Computed properties of Hf2Ir6C (Fm-3m)

Hf2Ir6C was built from Hf2Rh6C (Fm-3m; itself a constructed crystal) by replacing Rh by Ir.

How was it computed?
r2SCAN: meta-GGA DFT (our DFT code), gave the structure
PBEsol: plane-wave DFT (our DFT code), relaxed for itself

Computing times, on virtual CPUs of a shared Intel Xeon server
Method | k-points | One run
r2SCAN (our DFT code) | 7×7×7 | 55 s on 1 CPU
PBEsol (our DFT code) | 7×7×7 | 25 s on 1 CPU
SCAN (GPAW) | 7×7×7 | not given
OFR2 (VASP) | 7×7×7 | not given
HSE06 (our DFT code) | 7×7×7 | 51 s on 8 CPUs
One run is the wall time to compute the 9-atom cell from scratch, at fixed geometry with those k-points, plus any analysis of its bands, orbitals and charges, which differs between methods.

The formation energy's elemental references include diamond-cubic C. The resistivity is only the part that phonons cause in a perfect, ordered crystal, by the Boltzmann equation with harmonic phonons and no thermal expansion. In tests, half of 74 compounds measured 1.1 to 2 times r2SCAN's value, or 1.2 to 2.1 times PBEsol's, in part from their defects. A quarter measured more, carbides often several times as much, and a few about a third less than was computed. Spin-orbit coupling is left out, and can matter with Hf or Ir: in tests with Ta, W, Re, Ir and Pt, leaving it out put the resistivity 4 to 36% low.

Where are the atoms?
The crystal is cubic (Fm-3m). Its primitive cell in extended XYZ format, in Å:
9
Lattice="0 4.0176 4.0176 4.0176 0 4.0176 4.0176 4.0176 0" pbc="T T T"
C 0 0 0
Ir 2.051 4.018 4.018
Ir 5.985 4.018 4.018
Ir 4.018 2.051 4.018
Ir 4.018 5.985 4.018
Ir 4.018 4.018 2.051
Ir 4.018 4.018 5.985
Hf 2.009 2.009 2.009
Hf 6.026 6.026 6.026

What does the calculation predict?
Property | Method and value
Formation energy (eV/atom) | r2SCAN gives −0.694, PBEsol gives −0.647
Volume per atom (Å³) | r2SCAN gives 14.41, PBEsol gives 14.22
Resistivity from phonons at 300 K (mean over directions), in μΩ cm | r2SCAN gives 21.0, PBEsol gives 18.7
Bulk modulus (GPa) | PBEsol gives 310

It has no band gap in r2SCAN, and the states at the Fermi level are mainly Ir d. It has none in HSE06 either.

What is known of its stability?
At 0 K, r2SCAN finds no imaginary vibration in a supercell of 72 atoms.